Relaxed surfaces of BaLaAlO4 (P212121)

Miller indices refer to the conventional cell with roughly a = 5.9 Å, b = 7.3 Å, c = 9.9 Å. A slab's termination, or an adsorbate's site, needn't be the most stable one. Unless it was free, the lattice is the bulk crystal's, which may come from another functional.

A (103) slab (12 Al, 12 Ba, 12 La and 48 O atoms), relaxed in r2SCAN with the first 36 atoms held:
84
Lattice="7.2788 0 0 0 20.0807 0 0 0 24.6398" pbc="T T F"
O 4.255 2.693 10.804
O 3.024 12.679 10.835
O 4.106 17.637 10.763
O 7.187 4.453 10.913
O 3.548 7.65 10.864
O 6.663 19.504 10.942
O 0.616 9.409 10.972
O 0.466 14.547 11.014
O 1.816 0.605 11.704
La 5.439 13.376 11.821
La 1.84 3.176 11.912
O 3.173 5.144 12.145
O 3.731 15.243 12.243
Ba 4.265 0.217 12.264
Al 0.197 0.255 12.275
Ba 3.014 10.13 12.336
Al 3.442 16.984 12.265
Ba 6.653 16.974 12.303
O 1.823 17.654 12.262
Ba 0.625 6.805 12.376
Al 3.837 6.767 12.365
O 5.462 9.449 12.378
Al 7.081 10.119 12.375
O 0.092 11.861 12.397
O 6.813 1.879 12.495
La 5.479 3.847 12.728
La 1.8 13.727 12.818
O 5.456 6.417 12.936
O 4.106 12.557 13.626
O 3.548 2.57 13.727
O 3.024 7.599 13.698
O 4.255 17.694 13.667
O 0.616 4.33 13.835
O 6.663 14.424 13.805
O 7.187 19.454 13.776
O 0.466 9.467 13.877
O 4.325 2.463 7.971
Ba 4.002 4.768 8.038
O 3.312 12.612 8.111
O 6.431 4.645 8.21
O 0.856 14.544 8.279
Ba 3.3 14.903 8.81
O 1.764 5.907 9.037
O 1.811 1.497 9.243
Ba 6.615 2.313 9.218
Ba 0.77 12.303 9.23
Al 3.548 1.721 9.314
La 5.628 18.208 9.263
Al 0.062 5.472 9.394
La 1.815 8.12 9.354
O 3.298 10.017 9.433
O 5.672 15.843 9.448
O 0.638 17.258 9.44
O 4.113 0.006 9.466
Al 3.837 11.73 9.467
Al 0.113 15.515 9.469
O 6.812 7.184 9.653
O 5.52 11.543 9.985
La 1.945 19.146 9.991
La 5.43 8.977 10.096
La 1.791 18.127 14.543
La 5.584 7.957 14.649
O 1.881 15.56 14.655
O 3.172 19.919 14.986
Al 3.702 1.551 15.245
O 0.473 7.017 15.174
O 4.277 9.845 15.2
O 2.032 11.26 15.191
Al 3.752 11.588 15.171
Al 0.198 15.373 15.173
O 6.937 17.086 15.207
Al 7.188 5.301 15.326
La 5.454 18.983 15.285
Ba 2.976 4.71 15.422
O 5.45 5.526 15.396
La 1.988 8.895 15.376
Ba 4.41 14.8 15.41
O 5.403 1.116 15.603
Ba 6.94 12.201 15.829
O 2.792 2.378 16.43
O 4.496 12.559 16.361
O 6.951 14.491 16.528
Ba 0.363 2.254 16.602
O 0.685 4.56 16.669

A (103) slab with F added as an adsorbate (12 Al, 12 Ba, 1 F, 12 La and 48 O atoms, net moment 1 μB), relaxed in r2SCAN with the first 52 atoms held:
85
Lattice="7.2788 0 0 0 20.0807 0 0 0 24.6398" pbc="T T F"
O 4.325 2.463 6.721
Ba 4.002 4.768 6.788
O 3.312 12.612 6.861
O 6.431 4.645 6.96
O 0.856 14.544 7.029
Ba 3.3 14.903 7.56
O 1.764 5.907 7.787
O 1.811 1.497 7.993
Ba 6.615 2.313 7.968
Ba 0.77 12.303 7.98
La 5.628 18.208 8.013
Al 3.548 1.721 8.064
Al 0.062 5.472 8.144
La 1.815 8.12 8.104
O 4.113 0.006 8.216
O 3.298 10.017 8.183
Al 3.837 11.73 8.217
Al 0.113 15.515 8.219
O 5.672 15.843 8.198
O 0.638 17.258 8.19
O 6.812 7.184 8.403
O 5.52 11.543 8.735
La 1.945 19.146 8.741
La 5.43 8.977 8.846
O 4.106 17.637 9.513
O 4.255 2.693 9.554
O 3.548 7.65 9.614
O 3.024 12.679 9.585
O 7.187 4.453 9.663
O 0.616 9.409 9.722
O 6.663 19.504 9.692
O 0.466 14.547 9.764
O 1.816 0.605 10.454
La 5.439 13.376 10.571
La 1.84 3.176 10.662
O 3.173 5.144 10.895
Ba 4.265 0.217 11.014
Al 0.197 0.255 11.025
O 3.731 15.243 10.993
Al 3.442 16.984 11.015
O 1.823 17.654 11.012
Ba 0.625 6.805 11.126
Al 3.837 6.767 11.115
O 5.462 9.449 11.128
Ba 3.014 10.13 11.086
Al 7.081 10.119 11.125
O 0.092 11.861 11.147
Ba 6.653 16.974 11.053
O 6.813 1.879 11.245
La 5.479 3.847 11.478
La 1.8 13.727 11.568
O 5.456 6.417 11.686
O 4.278 17.784 12.339
O 3.084 7.687 12.425
O 6.536 14.609 12.444
O 3.64 2.608 12.52
O 0.442 9.222 12.506
O 7.172 19.468 12.536
O 3.548 12.342 12.553
O 0.124 4.418 12.982
La 5.494 8.13 13.381
O 1.803 15.435 13.365
La 1.823 18.062 13.401
O 2.957 20.073 13.623
Al 0.114 15.344 13.864
Al 3.7 1.563 14.037
O 4.117 9.842 14.041
O 6.936 17.076 13.956
Ba 0.408 1.852 14.19
O 0.394 7.003 14.243
La 1.9 8.842 14.217
Al 3.495 11.545 14.179
Ba 4.298 14.845 14.211
La 5.307 18.786 14.153
Al 6.795 5.48 14.34
O 5.325 1.001 14.434
Ba 2.842 4.791 14.398
O 5.136 5.965 14.475
O 1.805 11.077 14.595
O 2.731 2.499 15.104
F 3.571 17.426 15.108
O 4.419 12.529 15.242
O 6.842 14.505 15.253
O 0.252 4.274 15.392
Ba 6.849 12.234 15.596

A (103) slab with F added as an adsorbate (12 Al, 12 Ba, 1 F, 12 La and 48 O atoms, net moment 1 μB), relaxed in r2SCAN with the first 52 atoms held:
85
Lattice="7.2788 0 0 0 20.0807 0 0 0 24.6398" pbc="T T F"
O 4.325 2.463 6.721
Ba 4.002 4.768 6.788
O 3.312 12.612 6.861
O 6.431 4.645 6.96
O 0.856 14.544 7.029
Ba 3.3 14.903 7.56
O 1.764 5.907 7.787
O 1.811 1.497 7.993
Ba 6.615 2.313 7.968
Ba 0.77 12.303 7.98
La 5.628 18.208 8.013
Al 3.548 1.721 8.064
Al 0.062 5.472 8.144
La 1.815 8.12 8.104
O 4.113 0.006 8.216
O 3.298 10.017 8.183
Al 3.837 11.73 8.217
Al 0.113 15.515 8.219
O 5.672 15.843 8.198
O 0.638 17.258 8.19
O 6.812 7.184 8.403
O 5.52 11.543 8.735
La 1.945 19.146 8.741
La 5.43 8.977 8.846
O 4.106 17.637 9.513
O 4.255 2.693 9.554
O 3.548 7.65 9.614
O 3.024 12.679 9.585
O 7.187 4.453 9.663
O 0.616 9.409 9.722
O 6.663 19.504 9.692
O 0.466 14.547 9.764
O 1.816 0.605 10.454
La 5.439 13.376 10.571
La 1.84 3.176 10.662
O 3.173 5.144 10.895
Ba 4.265 0.217 11.014
Al 0.197 0.255 11.025
O 3.731 15.243 10.993
Al 3.442 16.984 11.015
O 1.823 17.654 11.012
Ba 0.625 6.805 11.126
Al 3.837 6.767 11.115
O 5.462 9.449 11.128
Ba 3.014 10.13 11.086
Al 7.081 10.119 11.125
O 0.092 11.861 11.147
Ba 6.653 16.974 11.053
O 6.813 1.879 11.245
La 5.479 3.847 11.478
La 1.8 13.727 11.568
O 5.456 6.417 11.686
O 3.082 7.684 12.429
O 6.646 14.516 12.439
O 4.213 17.743 12.436
O 3.535 2.623 12.454
O 0.451 9.233 12.507
O 3.601 12.382 12.549
O 7.15 19.389 12.454
O 0.128 4.483 12.98
La 5.505 8.129 13.384
La 1.743 18.173 13.404
O 1.878 15.469 13.464
O 2.992 0.01 13.724
O 6.866 17.003 13.779
Al 0.166 15.334 13.856
Al 3.74 1.621 13.968
O 4.121 9.847 14.02
Ba 4.391 14.759 14.048
O 5.406 1.114 14.136
La 5.515 18.92 14.114
La 1.905 8.858 14.215
Al 3.529 11.55 14.167
Ba 2.854 4.844 14.311
O 0.4 7.042 14.276
Al 6.815 5.501 14.358
O 5.155 5.997 14.489
Ba 0.546 1.777 14.593
O 1.833 11.117 14.578
O 2.919 2.586 15.13
O 4.482 12.524 15.216
O 6.852 14.54 15.258
F 0.345 19.318 15.265
O 0.312 4.318 15.406
Ba 6.908 12.264 15.616

A (103) slab (12 Al, 12 Ba, 12 La and 48 O atoms), relaxed in r2SCAN with the first 52 atoms held:
84
Lattice="7.2788 0 0 0 20.0807 0 0 0 24.6398" pbc="T T F"
O 4.325 2.463 6.721
Ba 4.002 4.768 6.788
O 3.312 12.612 6.861
O 6.431 4.645 6.96
O 0.856 14.544 7.029
Ba 3.3 14.903 7.56
O 1.764 5.907 7.787
O 1.811 1.497 7.993
Ba 6.615 2.313 7.968
Ba 0.77 12.303 7.98
La 5.628 18.208 8.013
Al 3.548 1.721 8.064
Al 0.062 5.472 8.144
La 1.815 8.12 8.104
O 4.113 0.006 8.216
O 3.298 10.017 8.183
Al 3.837 11.73 8.217
Al 0.113 15.515 8.219
O 5.672 15.843 8.198
O 0.638 17.258 8.19
O 6.812 7.184 8.403
O 5.52 11.543 8.735
La 1.945 19.146 8.741
La 5.43 8.977 8.846
O 4.106 17.637 9.513
O 4.255 2.693 9.554
O 3.548 7.65 9.614
O 3.024 12.679 9.585
O 7.187 4.453 9.663
O 0.616 9.409 9.722
O 6.663 19.504 9.692
O 0.466 14.547 9.764
O 1.816 0.605 10.454
La 5.439 13.376 10.571
La 1.84 3.176 10.662
O 3.173 5.144 10.895
Ba 4.265 0.217 11.014
Al 0.197 0.255 11.025
O 3.731 15.243 10.993
Al 3.442 16.984 11.015
O 1.823 17.654 11.012
Ba 0.625 6.805 11.126
Al 3.837 6.767 11.115
O 5.462 9.449 11.128
Ba 3.014 10.13 11.086
Al 7.081 10.119 11.125
O 0.092 11.861 11.147
Ba 6.653 16.974 11.053
O 6.813 1.879 11.245
La 5.479 3.847 11.478
La 1.8 13.727 11.568
O 5.456 6.417 11.686
O 3.081 7.679 12.431
O 4.255 17.719 12.415
O 0.487 9.286 12.501
O 3.653 12.438 12.536
O 6.685 14.692 12.495
O 7.153 19.358 12.459
O 3.65 2.485 12.553
O 0.189 4.564 12.782
La 1.803 18.131 13.312
La 5.509 8.04 13.403
O 1.919 15.584 13.49
O 3.175 19.908 13.823
O 4.134 9.849 13.995
Al 0.22 15.42 13.959
Al 3.711 1.536 14.097
Al 3.564 11.544 14.143
Ba 4.429 14.731 14.082
O 7 17.144 14.11
La 5.47 18.969 14.056
Ba 2.822 4.765 14.246
O 0.386 7.085 14.152
La 1.906 8.85 14.192
Al 6.939 5.444 14.305
O 5.219 5.859 14.409
O 5.401 1.085 14.526
O 1.858 11.168 14.534
O 2.731 2.42 15.199
O 4.521 12.518 15.198
O 6.917 14.52 15.296
Ba 0.295 2.281 15.533
O 0.489 4.587 15.561
Ba 6.954 12.213 15.58
